Relaxed structures: I-42d MgGeAs2(100) on Fm-3m Cs2PtCl6(111)

2 cells of MgGeAs2(100) on 3 of Cs2PtCl6(111), with [01-1] along [1-21]; the film is strained by +4.6% and −2.7% in the plane and −0.7% along its normal. The learned potential PET-MAD placed the film on the substrate, for up to three pairs of terminations. DFT then relaxed up to 6 Å on each side of the interface, with the rest of the substrate held and the rest of the film rigid, and the same atoms of each slab alone.

The interface (64 As, 72 Cl, 24 Cs, 32 Ge, 32 Mg and 12 Pt atoms), relaxed in r2SCAN+rVV10:
236
Lattice="0 12.4348 0 -10.7689 -6.2174 0 0 0 60.48" pbc="T T F"
Cs -10.764 -2.073 7.201
Cs -7.174 4.145 7.201
Cs -3.585 10.362 7.201
Cl -9.109 -5.258 7.26
Cl -7.178 -1.908 7.261
Cl -8.832 0.957 7.264
Cl -5.52 0.959 7.26
Cl -1.653 0.957 7.264
Cl -3.589 4.309 7.261
Cl -5.242 7.174 7.264
Cl -1.93 7.176 7.26
Cl 0.001 10.527 7.261
Pt -10.765 -6.215 8.61
Pt -7.175 0.002 8.61
Pt -3.586 6.219 8.61
Cl -8.827 -0.952 9.968
Cl -5.525 -0.951 9.971
Cl -7.179 1.908 9.97
Cl 0.001 1.908 9.97
Cl -9.114 5.267 9.971
Cl -5.237 5.265 9.968
Cl -1.935 5.267 9.971
Cl -3.589 8.125 9.97
Cl -1.647 11.482 9.968
Cs -7.173 -4.14 10.114
Cs -10.763 2.077 10.114
Cs -3.584 2.077 10.114
Cs -7.179 0 13.048
Cs 0 0 13.048
Cs -3.59 6.217 13.048
Cl -8.833 -3.19 13.163
Cl -5.526 -3.19 13.163
Cl -3.59 0.163 13.163
Cl -9.115 3.027 13.163
Cl -5.243 3.027 13.163
Cl -1.936 3.027 13.163
Cl -7.179 6.38 13.163
Cl 0 6.38 13.163
Cl -1.654 9.245 13.163
Pt -7.179 -4.145 14.514
Pt -3.59 2.072 14.514
Pt 0 8.29 14.514
Cl -8.833 -5.1 15.864
Cl -7.179 -2.235 15.864
Cl -9.115 1.118 15.864
Cl -5.243 1.118 15.864
Cl -1.936 1.118 15.864
Cl -3.59 3.982 15.864
Cl -5.526 7.335 15.864
Cl -1.654 7.335 15.864
Cl 0 10.2 15.864
Cs -3.59 -2.073 15.979
Cs -7.179 4.145 15.979
Cs 0 4.145 15.979
Cs -7.179 -4.145 18.91
Cs -3.59 2.072 18.91
Cs 0 8.29 18.91
Cl -9.115 -1.118 19.025
Cl -5.243 -1.118 19.025
Cl -1.936 -1.118 19.025
Cl -7.179 2.235 19.025
Cl 0 2.235 19.025
Cl -8.833 5.1 19.025
Cl -5.526 5.1 19.025
Cl -1.654 5.1 19.025
Cl -3.59 8.453 19.025
Pt -3.59 -2.073 20.375
Pt -7.179 4.145 20.375
Pt 0 4.145 20.375
Cl -9.115 -3.027 21.726
Cl -5.243 -3.027 21.726
Cl -3.59 -0.163 21.726
Cl -8.833 3.19 21.726
Cl -5.526 3.19 21.726
Cl -1.654 3.19 21.726
Cl -7.179 6.054 21.726
Cl 0 6.054 21.726
Cl -1.936 9.408 21.726
Cs -7.179 0 21.841
Cs 0 0 21.841
Cs -3.59 6.217 21.841
Cl -1.915 1.139 24.719
Cs -7.205 4.144 24.704
Cs -0.047 4.09 24.707
Cs -3.487 -1.989 24.767
Cl -3.596 4.316 24.814
Cl -5.256 7.201 24.829
Cl -1.954 7.181 24.833
Cl -5.521 0.913 24.895
Cl -7.206 -1.962 25.039
Cl -8.836 0.883 25.003
Cl -10.717 4.377 25.009
Cl -9.077 7.191 24.959
Pt -3.618 6.211 26.173
Pt -7.158 -0.027 26.328
Pt -0.005 0.086 26.289
Cl -5.304 5.212 27.429
Cs -0.154 8.259 27.512
Cl -10.704 -4.118 27.599
Cs -3.525 2.102 27.573
Cl -1.973 5.256 27.551
Cl -3.639 8.112 27.572
Cl -5.452 -0.95 27.726
Cl -1.55 -0.883 27.736
Cl -7.119 1.888 27.699
Cs -7.125 8.199 27.679
Cl -8.743 -0.843 27.992
Cl -8.627 4.902 28.115
Mg -6.833 0.09 29.515
Mg -0.055 2.491 29.969
Ge -9.331 4.758 30.238
Ge -3.964 7.695 30.741
As -9.814 2.609 30.827
As -0.114 4.995 30.766
As -4.514 5.551 30.78
As -3.315 9.924 30.837
As -5.636 2.01 30.941
As -8.805 6.955 30.997
As -7.125 -2.033 31.143
As -1.783 0.885 31.198
Ge -9.159 -1.524 32.417
Ge -3.8 1.591 32.426
Mg -2.248 5.397 32.373
Mg -1.065 9.46 32.417
Ge -5.125 -2.131 32.529
Mg -7.725 2.401 32.487
Mg -6.472 6.406 32.454
Ge -10.591 -5.301 32.674
As -9.814 -3.363 33.914
As -4.419 -0.268 33.891
As -8.643 0.354 33.925
As -3.245 3.46 33.92
As -5.615 8.392 33.96
As -0.243 11.405 34.006
As -7.118 4.405 34.08
As -1.733 7.45 34.052
Mg -7.783 -3.816 35.431
Mg -2.399 -0.707 35.431
Mg -6.456 0.1 35.433
Ge -10.488 0.873 35.434
Mg -1.072 3.209 35.433
Ge -5.104 3.982 35.434
Ge -9.137 4.74 35.43
Ge -3.753 7.848 35.43
As -9.811 2.806 36.77
As -4.427 5.915 36.77
As -5.619 2.118 36.906
As -0.235 5.227 36.906
As -8.62 6.602 36.906
As -3.236 9.711 36.906
As -7.12 -1.859 37.048
As -1.736 1.25 37.048
Ge -10.488 -5.345 38.385
Ge -5.104 -2.236 38.385
Ge -9.137 -1.478 38.381
Ge -3.753 1.631 38.381
Mg -7.783 2.402 38.382
Mg -2.399 5.511 38.382
Mg -6.456 6.317 38.384
Mg -1.072 9.426 38.384
As -9.811 -3.411 39.721
As -4.427 -0.302 39.721
As -8.62 0.385 39.857
As -3.236 3.494 39.857
As -5.619 8.336 39.857
As -0.235 11.444 39.857
As -7.12 4.359 39.999
As -1.736 7.467 39.999
Mg -7.783 -3.816 41.333
Mg -2.399 -0.707 41.333
Mg -6.456 0.1 41.335
Ge -10.488 0.873 41.336
Mg -1.072 3.209 41.335
Ge -5.104 3.982 41.336
Ge -9.137 4.74 41.332
Ge -3.753 7.848 41.332
As -9.811 2.806 42.672
As -4.427 5.915 42.672
As -5.619 2.118 42.808
As -0.235 5.227 42.808
As -8.62 6.602 42.808
As -3.236 9.711 42.808
As -7.12 -1.859 42.95
As -1.736 1.25 42.95
Ge -10.488 -5.345 44.286
Ge -5.104 -2.236 44.286
Ge -9.137 -1.478 44.283
Ge -3.753 1.631 44.283
Mg -7.783 2.402 44.284
Mg -2.399 5.511 44.284
Mg -6.456 6.317 44.286
Mg -1.072 9.426 44.286
As -9.811 -3.411 45.623
As -4.427 -0.303 45.623
As -8.62 0.385 45.759
As -3.236 3.494 45.759
As -5.619 8.336 45.758
As -0.235 11.444 45.758
As -7.12 4.359 45.901
As -1.736 7.467 45.901
Mg -7.783 -3.816 47.235
Mg -2.399 -0.707 47.235
Mg -6.456 0.1 47.237
Ge -10.488 0.873 47.237
Mg -1.072 3.209 47.237
Ge -5.104 3.982 47.237
Ge -9.137 4.74 47.234
Ge -3.753 7.848 47.234
As -5.737 2.124 48.616
As -9.765 2.796 48.59
As -0.352 5.232 48.616
As -4.38 5.905 48.59
As -8.565 6.609 48.774
As -3.18 9.718 48.774
As -7.141 -1.874 48.899
As -1.756 1.235 48.899
Ge -9.279 -1.458 50.053
Ge -3.894 1.651 50.053
Ge -10.463 -5.381 50.286
Ge -5.079 -2.272 50.286
Mg -7.744 2.48 50.309
Mg -2.36 5.589 50.309
Mg -6.287 6.405 50.295
Mg -0.902 9.514 50.295
Mg -7.599 -3.41 51.501
Mg -2.214 -0.301 51.501
As -10.128 -3.213 51.589
As -4.744 -0.104 51.589
As -9.18 0.469 51.587
As -3.796 3.578 51.587
As -6.235 4.125 51.795
As -10.622 5.199 51.832
As -0.851 7.234 51.795
As -5.238 8.308 51.832
Ge -10.642 -0.559 53.306
Ge -5.257 2.55 53.306

The strained slab of I-42d MgGeAs2(100) alone (64 As, 32 Ge and 32 Mg atoms), relaxed in r2SCAN+rVV10:
128
Lattice="0 12.4348 0 -10.7689 -6.2174 0 0 0 38.4" pbc="T T F"
Ge -10.565 5.337 7.296
Ge -5.148 8.483 7.29
Mg -6.244 0.03 8.415
Mg -0.852 3.139 8.43
As -5.459 2.369 8.705
As -9.542 3.687 8.714
As -0.075 5.482 8.702
As -4.161 6.806 8.706
As -8.833 6.059 8.941
As -7.133 -2.26 9.014
As -1.751 0.85 9.012
As -3.438 9.173 8.956
Ge -9.216 -1.528 10.304
Ge -3.83 1.579 10.306
Mg -7.614 2.475 10.291
Mg -2.232 5.587 10.285
Mg -6.322 6.33 10.258
Mg -0.937 9.437 10.265
Ge -10.531 -5.431 10.483
Ge -5.147 -2.321 10.488
As -9.8 -3.454 11.725
As -4.414 -0.346 11.729
As -8.604 0.396 11.757
As -3.219 3.507 11.756
As -5.651 8.268 11.925
As -0.265 11.379 11.925
As -7.084 4.406 11.96
As -1.7 7.512 11.961
Mg -7.769 -3.825 13.314
Mg -2.384 -0.717 13.314
Mg -6.442 0.09 13.316
Ge -10.474 0.863 13.316
Mg -1.057 3.199 13.316
Ge -5.09 3.972 13.316
Ge -9.123 4.73 13.313
Ge -3.738 7.839 13.313
As -9.797 2.797 14.653
As -4.413 5.905 14.653
As -5.605 2.108 14.788
As -0.221 5.217 14.788
As -8.606 6.593 14.789
As -3.221 9.701 14.789
As -7.106 -1.868 14.93
As -1.721 1.24 14.93
Ge -10.474 -5.354 16.267
Ge -5.09 -2.246 16.267
Ge -9.123 -1.487 16.264
Ge -3.738 1.621 16.264
Mg -7.769 2.392 16.265
Mg -2.384 5.501 16.265
Mg -6.442 6.308 16.267
Mg -1.057 9.416 16.267
As -9.797 -3.421 17.604
As -4.413 -0.312 17.604
As -8.606 0.375 17.74
As -3.221 3.484 17.74
As -5.605 8.326 17.739
As -0.221 11.435 17.739
As -7.106 4.349 17.881
As -1.721 7.458 17.881
Mg -7.769 -3.825 19.216
Mg -2.384 -0.717 19.216
Mg -6.442 0.09 19.218
Ge -10.474 0.863 19.218
Mg -1.057 3.199 19.218
Ge -5.09 3.972 19.218
Ge -9.123 4.73 19.215
Ge -3.738 7.839 19.215
As -9.797 2.797 20.555
As -4.413 5.905 20.555
As -5.605 2.108 20.69
As -0.221 5.217 20.69
As -8.606 6.593 20.691
As -3.221 9.701 20.691
As -7.106 -1.868 20.832
As -1.721 1.24 20.832
Ge -10.474 -5.354 22.169
Ge -5.09 -2.246 22.169
Ge -9.123 -1.487 22.166
Ge -3.738 1.621 22.166
Mg -7.769 2.392 22.167
Mg -2.384 5.501 22.167
Mg -6.442 6.308 22.169
Mg -1.057 9.416 22.169
As -9.797 -3.421 23.506
As -4.413 -0.312 23.506
As -8.606 0.375 23.642
As -3.221 3.484 23.642
As -5.605 8.326 23.641
As -0.221 11.435 23.641
As -7.106 4.349 23.783
As -1.721 7.458 23.783
Mg -7.769 -3.825 25.118
Mg -2.384 -0.717 25.118
Mg -6.442 0.09 25.12
Ge -10.474 0.863 25.12
Mg -1.057 3.199 25.12
Ge -5.09 3.972 25.12
Ge -9.123 4.73 25.117
Ge -3.738 7.839 25.117
As -5.723 2.114 26.498
As -9.751 2.786 26.473
As -0.338 5.223 26.498
As -4.366 5.895 26.473
As -8.55 6.599 26.657
As -3.166 9.708 26.657
As -7.127 -1.884 26.782
As -1.742 1.225 26.782
Ge -9.264 -1.468 27.936
Ge -3.88 1.641 27.936
Ge -10.449 -5.391 28.169
Ge -5.065 -2.282 28.169
Mg -7.73 2.471 28.192
Mg -2.345 5.579 28.192
Mg -6.272 6.396 28.178
Mg -0.888 9.504 28.178
Mg -7.584 -3.419 29.384
Mg -2.2 -0.311 29.384
As -10.114 -3.223 29.472
As -4.729 -0.114 29.472
As -9.166 0.459 29.47
As -3.781 3.568 29.47
As -6.221 4.116 29.678
As -10.608 5.189 29.715
As -0.836 7.224 29.678
As -5.224 8.298 29.715
Ge -10.628 -0.568 31.188
Ge -5.243 2.54 31.188

The interface (64 As, 72 Cl, 24 Cs, 32 Ge, 32 Mg and 12 Pt atoms), relaxed in r2SCAN+rVV10:
236
Lattice="0 12.4348 0 -10.7689 -6.2174 0 0 0 60.48" pbc="T T F"
Cl -9.109 -5.258 7.22
Cs -10.764 -2.073 7.161
Cl -7.178 -1.908 7.221
Cl -8.832 0.957 7.224
Cl -5.52 0.959 7.22
Cl -1.653 0.957 7.224
Cs -7.174 4.145 7.161
Cl -3.589 4.309 7.221
Cl -5.242 7.174 7.224
Cl -1.93 7.176 7.22
Cs -3.585 10.362 7.161
Cl 0.001 10.527 7.221
Pt -10.765 -6.215 8.57
Pt -7.175 0.002 8.57
Pt -3.586 6.219 8.57
Cl -8.827 -0.952 9.928
Cl -5.525 -0.951 9.931
Cl -7.179 1.908 9.93
Cl 0.001 1.908 9.93
Cl -9.114 5.267 9.931
Cl -5.237 5.265 9.928
Cl -1.935 5.267 9.931
Cl -3.589 8.125 9.93
Cl -1.647 11.482 9.928
Cs -7.173 -4.14 10.074
Cs -10.763 2.077 10.074
Cs -3.584 2.077 10.074
Cs -7.179 0 13.008
Cs 0 0 13.008
Cs -3.59 6.217 13.008
Cl -8.833 -3.19 13.123
Cl -5.526 -3.19 13.123
Cl -3.59 0.163 13.123
Cl -9.115 3.027 13.123
Cl -5.243 3.027 13.123
Cl -1.936 3.027 13.123
Cl -7.179 6.38 13.123
Cl 0 6.38 13.123
Cl -1.654 9.245 13.123
Pt -7.179 -4.145 14.474
Pt -3.59 2.072 14.474
Pt 0 8.29 14.474
Cl -8.833 -5.1 15.824
Cl -7.179 -2.235 15.824
Cl -9.115 1.118 15.824
Cl -5.243 1.118 15.824
Cl -1.936 1.118 15.824
Cl -3.59 3.982 15.824
Cl -5.526 7.335 15.824
Cl -1.654 7.335 15.824
Cl 0 10.2 15.824
Cs -3.59 -2.073 15.939
Cs -7.179 4.145 15.939
Cs 0 4.145 15.939
Cs -7.179 -4.145 18.87
Cs -3.59 2.072 18.87
Cs 0 8.29 18.87
Cl -9.115 -1.118 18.985
Cl -5.243 -1.118 18.985
Cl -1.936 -1.118 18.985
Cl -7.179 2.235 18.985
Cl 0 2.235 18.985
Cl -8.833 5.1 18.985
Cl -5.526 5.1 18.985
Cl -1.654 5.1 18.985
Cl -3.59 8.453 18.985
Pt -3.59 -2.073 20.335
Pt -7.179 4.145 20.335
Pt 0 4.145 20.335
Cl -9.115 -3.027 21.686
Cl -5.243 -3.027 21.686
Cl -3.59 -0.163 21.686
Cl -8.833 3.19 21.686
Cl -5.526 3.19 21.686
Cl -1.654 3.19 21.686
Cl -7.179 6.054 21.686
Cl 0 6.054 21.686
Cl -1.936 9.408 21.686
Cs -7.179 0 21.801
Cs 0 0 21.801
Cs -3.59 6.217 21.801
Cl -9.278 1.271 24.205
Cs -10.689 -1.908 24.638
Cs -7.307 4.053 24.634
Cl -3.595 4.212 24.637
Cl -1.983 7.138 24.649
Cl -5.27 7.138 24.714
Cs -3.729 -1.964 24.823
Cl -0.042 10.851 25.039
Cl -9.168 -5.082 25.391
Cl -7.345 -1.823 25.399
Cl -1.617 1.159 25.444
Cl -6.004 0.99 25.782
Pt -3.6 6.117 25.988
Pt -10.762 -6.197 26.696
Cs -10.627 1.934 26.946
Pt -7.495 -0.22 27.039
Cl -5.267 5.062 27.22
Cl -1.967 5.122 27.348
Cl -3.53 8.002 27.383
Cs -6.946 8.218 27.676
Cs -3.659 1.96 27.866
Cl -9.07 5.115 27.856
Cl -1.642 11.318 27.895
Cl -8.991 -1.454 28.388
Cl -10.752 -4.514 28.533
Cl -7.635 1.389 28.741
Cl -5.126 -1.349 28.929
As -6.01 4.1 30.014
As -1.027 6.898 30.192
Mg -9.089 0.092 30.267
As -5.348 6.454 30.27
As -0.422 9.081 30.337
Mg -10.24 -4.691 31.019
Mg -4.932 -1.593 31.172
Ge -7.431 7.242 31.432
Ge -2.263 10.226 31.459
Mg -4.491 2.732 31.632
Ge -3.117 6.669 31.579
Ge -7.539 3.658 31.789
As -1.095 -0.215 32.449
As -8.606 1.56 32.493
As -6.515 -3.218 32.555
As -10.203 -2.348 32.61
As -4.859 0.51 32.82
As -3.226 4.58 32.759
As -2.494 8.428 33.133
As -7.762 5.53 33.157
Ge -8.303 -2.748 34.103
Ge -2.794 0.316 34.134
Mg -0.09 8.025 34.082
Ge -6.853 1.023 34.16
Ge -1.342 4.11 34.154
Mg -5.434 4.934 34.216
Mg -10.011 5.855 34.296
Mg -4.637 8.982 34.32
As -7.543 -0.876 35.503
As -2.158 2.232 35.503
As -8.735 -4.673 35.639
As -3.351 -1.565 35.639
As -6.351 2.919 35.639
As -0.967 6.028 35.639
As -10.236 3.785 35.781
As -4.851 6.893 35.781
Mg -5.514 -1.281 37.115
Mg -9.572 -0.474 37.117
Mg -0.13 1.828 37.115
Mg -4.187 2.635 37.117
Ge -8.22 3.408 37.118
Ge -2.835 6.516 37.118
Ge -6.868 7.274 37.114
Ge -1.484 10.383 37.114
As -7.543 5.341 38.454
As -2.158 8.45 38.454
As -6.351 -3.298 38.59
As -0.967 -0.189 38.59
As -8.735 1.544 38.59
As -3.351 4.653 38.59
As -10.236 -2.433 38.732
As -4.851 0.676 38.732
Ge -8.22 -2.81 40.069
Ge -2.835 0.299 40.069
Ge -6.868 1.057 40.065
Ge -1.484 4.166 40.065
Mg -5.514 4.937 40.066
Mg -9.572 5.743 40.068
Mg -0.13 8.045 40.066
Mg -4.187 8.852 40.068
As -7.543 -0.876 41.405
As -2.158 2.232 41.405
As -8.735 -4.673 41.541
As -3.351 -1.565 41.541
As -6.351 2.919 41.541
As -0.967 6.028 41.541
As -10.236 3.785 41.683
As -4.851 6.893 41.683
Mg -5.514 -1.281 43.017
Mg -9.572 -0.474 43.019
Mg -0.13 1.828 43.017
Mg -4.187 2.635 43.019
Ge -8.22 3.408 43.02
Ge -2.835 6.516 43.02
Ge -6.868 7.274 43.016
Ge -1.484 10.383 43.016
As -7.543 5.341 44.356
As -2.158 8.45 44.356
As -6.351 -3.298 44.492
As -0.967 -0.189 44.492
As -8.735 1.544 44.492
As -3.351 4.653 44.492
As -10.236 -2.433 44.634
As -4.851 0.676 44.634
Ge -8.22 -2.81 45.971
Ge -2.835 0.299 45.971
Ge -6.868 1.057 45.967
Ge -1.484 4.166 45.967
Mg -5.514 4.937 45.968
Mg -9.572 5.743 45.97
Mg -0.13 8.045 45.968
Mg -4.187 8.852 45.97
As -7.543 -0.876 47.307
As -2.158 2.232 47.307
As -8.735 -4.673 47.443
As -3.351 -1.565 47.443
As -6.351 2.919 47.443
As -0.967 6.028 47.443
As -10.236 3.785 47.585
As -4.851 6.893 47.585
Mg -9.48 -0.249 48.783
Mg -4.096 2.859 48.783
Ge -6.853 7.27 48.931
Ge -1.468 10.379 48.931
Mg -5.537 -1.265 48.972
Mg -0.153 1.844 48.972
Ge -8.264 3.384 48.951
Ge -2.879 6.492 48.951
As -10.11 -2.191 50.282
As -4.726 0.918 50.282
As -7.514 5.305 50.301
As -2.13 8.414 50.301
As -6.415 -3.384 50.512
As -1.031 -0.276 50.512
As -8.617 1.557 50.535
As -3.233 4.666 50.535
Mg -5.59 3.894 51.406
Mg -0.205 7.003 51.406
Mg -9.525 6.312 51.652
Mg -4.14 9.42 51.652
Ge -8.315 -2.589 51.896
Ge -2.931 0.52 51.896
Ge -6.533 1.415 51.891
Ge -1.148 4.524 51.891
As -6.699 -0.649 53.249
As -1.314 2.46 53.249
As -9.662 -4.215 53.412
As -4.277 -1.106 53.412

The strained slab of I-42d MgGeAs2(100) alone (64 As, 32 Ge and 32 Mg atoms), relaxed in r2SCAN+rVV10:
128
Lattice="0 12.4348 0 -10.7689 -6.2174 0 0 0 38.4" pbc="T T F"
As -6.319 3.987 7.356
As -0.935 7.093 7.353
As -5.457 6.301 7.514
As -0.074 9.408 7.512
Ge -7.392 7.253 8.806
Ge -2.008 10.36 8.806
Ge -8.394 3.636 8.867
Ge -3.008 6.744 8.867
Mg -10.082 -0.186 9.075
Mg -4.698 2.923 9.076
Mg -10.01 -4.815 9.315
Mg -4.626 -1.705 9.314
As -6.462 -3.344 10.223
As -1.078 -0.236 10.224
As -8.695 1.617 10.275
As -3.31 4.727 10.275
As -10.267 -2.432 10.432
As -4.883 0.677 10.432
As -7.852 5.453 10.427
As -2.467 8.561 10.428
Ge -8.231 -2.739 11.791
Ge -2.846 0.37 11.792
Ge -6.912 1.067 11.812
Ge -1.527 4.176 11.812
Mg -5.597 5.018 11.768
Mg -0.212 8.127 11.768
Mg -9.853 5.808 11.953
Mg -4.469 8.917 11.953
As -7.579 -0.842 13.162
As -2.194 2.267 13.162
As -8.771 -4.639 13.298
As -3.387 -1.53 13.298
As -6.387 2.954 13.298
As -1.003 6.063 13.298
As -10.272 3.819 13.44
As -4.887 6.928 13.44
Mg -5.55 -1.246 14.774
Mg -9.608 -0.44 14.776
Mg -0.166 1.862 14.774
Mg -4.223 2.669 14.776
Ge -8.256 3.442 14.777
Ge -2.871 6.551 14.777
Ge -6.904 7.309 14.773
Ge -1.52 10.418 14.773
As -7.579 5.375 16.113
As -2.194 8.484 16.113
As -6.387 -3.263 16.249
As -1.003 -0.155 16.249
As -8.771 1.579 16.249
As -3.387 4.687 16.249
As -10.272 -2.398 16.391
As -4.887 0.71 16.391
Ge -8.256 -2.775 17.727
Ge -2.871 0.333 17.727
Ge -6.904 1.091 17.724
Ge -1.52 4.2 17.724
Mg -5.55 4.971 17.725
Mg -9.608 5.778 17.727
Mg -0.166 8.08 17.725
Mg -4.223 8.887 17.727
As -7.579 -0.842 19.064
As -2.194 2.267 19.064
As -8.771 -4.639 19.2
As -3.387 -1.53 19.2
As -6.387 2.954 19.2
As -1.003 6.063 19.2
As -10.272 3.819 19.342
As -4.887 6.928 19.342
Mg -5.55 -1.246 20.676
Mg -9.608 -0.44 20.678
Mg -0.166 1.862 20.676
Mg -4.223 2.669 20.678
Ge -8.256 3.442 20.679
Ge -2.871 6.551 20.679
Ge -6.904 7.309 20.675
Ge -1.52 10.418 20.675
As -7.579 5.375 22.015
As -2.194 8.484 22.015
As -6.387 -3.263 22.151
As -1.003 -0.155 22.151
As -8.771 1.579 22.151
As -3.387 4.687 22.151
As -10.272 -2.398 22.293
As -4.887 0.71 22.293
Ge -8.256 -2.775 23.629
Ge -2.871 0.333 23.629
Ge -6.904 1.091 23.626
Ge -1.52 4.2 23.626
Mg -5.55 4.971 23.627
Mg -9.608 5.778 23.629
Mg -0.166 8.08 23.627
Mg -4.223 8.887 23.629
As -7.579 -0.842 24.966
As -2.194 2.267 24.966
As -8.771 -4.639 25.102
As -3.387 -1.53 25.102
As -6.387 2.954 25.102
As -1.003 6.063 25.102
As -10.272 3.819 25.244
As -4.887 6.928 25.244
Mg -9.516 -0.215 26.442
Mg -4.132 2.894 26.442
Mg -5.573 -1.23 26.631
Mg -0.189 1.879 26.631
Ge -8.3 3.418 26.61
Ge -2.915 6.527 26.61
Ge -6.888 7.304 26.59
Ge -1.504 10.413 26.59
As -10.146 -2.156 27.941
As -4.762 0.952 27.941
As -7.55 5.34 27.96
As -2.166 8.448 27.96
As -6.451 -3.35 28.171
As -1.067 -0.241 28.171
As -8.653 1.592 28.194
As -3.269 4.7 28.194
Mg -5.626 3.928 29.065
Mg -0.241 7.037 29.065
Mg -9.561 6.346 29.311
Mg -4.176 9.455 29.311
Ge -6.569 1.45 29.55
Ge -1.184 4.559 29.55
Ge -8.351 -2.554 29.555
Ge -2.967 0.554 29.555
As -6.734 -0.614 30.908
As -1.35 2.494 30.908
As -9.698 -4.181 31.07
As -4.314 -1.072 31.07
